Relaxed structures from a DFT study of these cases:
- a Si dangling bond (backed by two Si and one O) near the interface of HfO2/SiO2 on Si(001)
- a Si dangling bond (backed by two Si and one O) with Al in place of the Si near the interface of HfO2/SiO2 on Si(001)

They can include metastable forms and reference structures, such as a clean host or a free molecule. Learned potentials proposed many of the starting structures, and made any amorphous part.

A periodic cell (AlH3Hf33O130Si121), relaxed in HSE06:
288
Lattice="10.8885 0 0 0 10.8885 0 1.0762 -0.3654 37.9438" pbc="T T T"
O 2.861 2.732 0.165
O 8.324 8.121 0.218
Si 4.038 3.855 0.295
Si 9.469 9.272 0.268
Si 1.601 1.735 0.431
Si 2.012 7.062 0.377
Si 4.109 9.4 0.435
Si 7.207 6.982 0.506
Si 7.515 1.806 0.584
Si 9.182 3.583 0.629
Si 0.249 8.156 1.548
Si 2.833 0.062 1.632
Si 8.491 0.024 1.718
Si 5.678 2.789 1.666
Si 3.034 5.471 1.719
Si 8.311 5.396 1.81
Si 5.639 8.204 1.753
Si 0.108 2.771 1.864
Si 4.276 1.39 2.989
Si 9.791 6.808 3.004
Si 1.532 9.54 3.007
Si 1.568 4.171 3.075
Si 4.346 6.811 3.132
Si 7.041 9.584 3.053
Si 9.787 1.301 3.199
Si 6.928 4.114 3.167
Si 5.637 0.04 4.389
Si 8.353 2.716 4.441
Si 2.935 2.754 4.383
Si 0.222 5.505 4.443
Si 2.917 8.2 4.388
Si 8.41 8.18 4.375
Si 0.261 -0.041 4.5
Si 5.648 5.479 4.541
Si 1.61 1.387 5.791
Si 6.985 1.377 5.788
Si 4.256 4.095 5.811
Si 9.737 4.105 5.769
Si 7.063 6.849 5.807
Si 1.574 6.862 5.788
Si 9.738 9.512 5.804
Si 4.289 9.556 5.763
Si 8.367 0.014 7.12
Si 0.216 2.747 7.127
Si 5.644 2.746 7.147
Si 2.914 5.487 7.139
Si 5.665 8.206 7.136
Si 2.957 0.032 7.158
Si 8.4 5.462 7.16
Si 0.211 8.177 7.17
Si 4.314 1.395 8.525
Si 9.72 1.388 8.477
Si 1.558 4.132 8.491
Si 7.014 4.099 8.504
Si 4.3 6.826 8.493
Si 9.749 6.818 8.536
Si 1.574 9.552 8.504
Si 7.03 9.559 8.503
Si 11.061 0.014 9.827
Si 2.948 2.803 9.832
Si 5.698 0.042 9.863
Si 8.364 2.733 9.869
Si 5.662 5.466 9.858
Si 11.099 5.457 9.891
Si 2.953 8.195 9.857
Si 8.37 8.185 9.872
Si 1.552 1.418 11.09
Si 9.698 4.111 11.231
Si 1.585 6.836 11.221
Si 7.002 6.826 11.233
Si 4.359 9.552 11.188
Si 9.708 9.558 11.24
Si 7.03 1.375 11.282
Si 4.316 4.127 11.25
Si 2.97 0.104 12.383
Si 11.08 2.702 12.491
Si 5.666 2.751 12.632
Si 2.983 5.537 12.594
Si 8.352 5.487 12.617
Si 5.689 8.205 12.624
Si 11.11 8.212 12.558
Si 8.333 -0.036 12.677
Si 1.673 9.63 13.727
Si 1.619 4.067 13.77
Si 4.293 1.311 13.906
Si 9.771 1.319 13.923
Si 6.986 4.119 14.026
Si 4.264 6.942 14.031
Si 9.706 6.949 13.95
Si 6.987 9.515 14.153
Al 10.753 5.093 15
Si 0.56 0.197 15.147
Si 2.664 2.492 15.064
Si 8.618 2.873 15.205
Si 3.282 8.791 15.195
Si 5.086 10.417 15.222
Si 5.845 5.785 15.307
Si 8.2 7.902 15.465
O 1.57 1.4 15.589
O 9.693 3.974 15.722
O 7.057 6.781 15.754
O 3.111 3.276 16.416
O 8.046 2.082 16.52
O 11.21 10.262 16.548
H 5.353 -0.038 16.623
O 5.097 5.447 16.716
O 2.498 8.666 16.665
O 8.892 8.126 16.951
Si 1.297 9.38 17.513
O 10.113 5.926 17.836
Si 2.579 3.386 17.936
O 6.419 3.552 17.863
Si 7.795 2.71 17.988
O 1.045 3.984 17.98
Si 5.28 4.667 18.108
Si 9.809 7.505 18.143
O 11.236 8.258 18.188
O 9.165 3.5 18.42
O 2.651 1.929 18.6
O 3.785 4.252 18.619
Si 10.469 4.49 18.551
O 1.973 10.277 18.677
O 7.401 1.553 19.017
O 5.931 5.565 19.289
Si 2.055 0.766 19.527
O 9.057 7.673 19.598
O 11.435 1.258 19.89
O 6.643 10.086 19.977
O 10.663 4.743 20.125
Si 7.508 0.555 20.263
O 9.105 0.265 20.416
Si 6.367 5.189 20.802
O 2.914 0.59 20.875
Si 10.363 1.031 21.047
O 7.812 4.549 21.09
Si 9.214 7.969 21.191
Hf 5.989 8.802 21.303
O 5.268 4.161 21.437
O 6.355 6.661 21.501
O 10.368 8.941 21.567
O 7.075 1.195 21.668
O 3.243 5.767 21.671
Hf 9.72 4.474 21.783
O 10.017 2.423 21.879
O 4.14 8.239 21.874
O 7.862 8.543 21.995
O 9.332 6.573 22.064
O 2.846 3.156 22.179
Si 3.881 4.378 22.2
O 1.549 7.706 22.152
O 10.993 0.276 22.336
Si 3.011 7.197 22.37
O 5.407 10.262 22.588
Hf 3.131 1.042 22.787
O 11.27 4.802 23.125
Hf 0.683 9.24 23.116
Hf 7.575 6.63 23.306
O 2.577 9.965 23.282
Hf 6.569 0.849 23.549
O 4.886 1.947 23.584
O 1.567 1.823 23.709
O 6.462 5.017 23.827
Hf 10.42 1.552 23.947
O 3.832 4.613 23.852
O 8.847 4.867 23.931
O 8.395 1.99 24.012
O 3.344 7.223 24.042
O 5.877 7.616 24.032
Hf 4.433 9.197 24.128
Hf 1.833 3.835 24.169
Hf 10.413 6.038 24.713
O 11.447 7.839 24.651
O 10.63 10.624 24.736
O 8.712 7.442 24.769
O 6.204 10.156 24.91
Hf 7.493 3.618 25.014
Hf 5.036 5.93 24.99
O 3.7 0.341 25.063
O 10.997 3.074 25.255
O 1.365 5.494 25.436
O 6.567 1.684 25.541
Hf 4.529 2.2 25.714
O 2.703 3.013 25.886
O 5.577 4.018 25.933
Hf 2.142 7.323 26.005
O 3.696 8.78 26.025
O 6.686 6.28 26.33
O 3.741 6.035 26.505
O 8.599 9.775 26.52
O 9.781 6.007 26.593
Hf 6.816 -0.238 26.767
Hf 8.295 7.587 26.773
Hf 10.518 10.437 26.789
O 1.45 0.781 26.861
O 7.978 3.764 26.911
O 1.271 9.129 26.869
Hf 3.01 10.477 26.91
O 9.923 1.466 27.048
Hf 0.929 2.719 27.159
O 4.681 0.903 27.349
O 6.501 8.829 27.57
Hf 6.503 4.926 27.898
O 9.969 7.941 28.013
O 1.925 6.903 28.06
O 7.253 1.148 28.191
O 10.38 3.924 28.2
O 2.236 3.79 28.318
Hf 8.865 2.509 28.384
O 4.903 3.685 28.469
Hf 3.369 5.477 28.491
O 8.022 6.182 28.54
Hf 9.954 5.87 28.739
O 5.209 6.405 28.846
O 2.766 9.721 28.871
O 10.615 10.335 28.87
Hf 0.825 8.52 28.974
Hf 5.588 1.889 29.21
O 0.916 1.877 29.364
O 7.292 3.478 29.413
Hf 5.763 8.342 29.397
O 5.394 10.493 29.652
O 3.723 1.516 29.905
O 11.056 6.948 30.109
Hf 2.35 2.982 30.206
O 9.262 1.879 30.269
O 2.885 5.115 30.375
O 7.371 8.225 30.385
Hf 3.596 10.374 30.525
Hf 10.887 0.494 30.584
O 9.542 4.651 30.765
O 4.409 8.493 30.901
O 0.907 9.367 30.882
O 5.852 2.5 31.25
Hf 7.925 3.252 31.403
O 1.938 0.856 31.611
O 1.065 3.694 31.672
Si 7.715 8.418 31.949
Si 10.585 4.503 31.978
O 3.514 3.401 32.062
O 7.074 4.929 32.101
Hf 11.163 7.873 32.142
O 9.175 7.857 32.198
O 9.88 0.104 32.281
O 2.403 7.223 32.262
O 7.469 9.962 32.334
Si 4.827 2.605 32.519
Hf 2.52 5.198 32.464
O 7.821 1.718 32.637
O 11.246 5.823 32.614
O 3.209 9.85 32.702
O 6.513 7.599 32.769
Si 8.415 0.259 32.935
O 4.243 1.129 32.886
Si 2.737 0.482 33
O 4.737 5.965 32.957
Hf 4.06 7.965 32.967
O 9.785 3.602 33.097
Si 6.385 5.95 33.109
O 5.427 3.31 33.859
O 11.185 8.716 33.937
O 1.921 0.788 34.322
O 2.443 5.225 34.424
O 7.191 5.85 34.523
O 8.269 0.081 34.558
Si 9.993 3.445 34.755
O 3.421 7.638 34.822
O 11.515 2.887 35.106
O 3.489 2.528 35.348
O 8.801 2.512 35.272
O 9.632 4.913 35.31
O 9.264 7.464 35.259
Si 5.112 2.79 35.388
Si 2.451 6.474 35.446
Si 10.756 8.142 35.373
O 6.207 1.575 35.527
Si 1.958 1.951 35.463
Si 8.485 6.065 35.493
Si 7.819 1.252 35.573
O 11.833 6.997 35.737
O 5.436 3.792 36.634
O 10.803 9.221 36.616
O 1.874 1.258 36.924
O 2.878 5.915 36.911
O 7.862 6.008 36.99
O 8.155 0.803 37.077
H 10.733 3.636 37.24
H 5.832 9.609 37.17
O 4.1 7.906 37.905
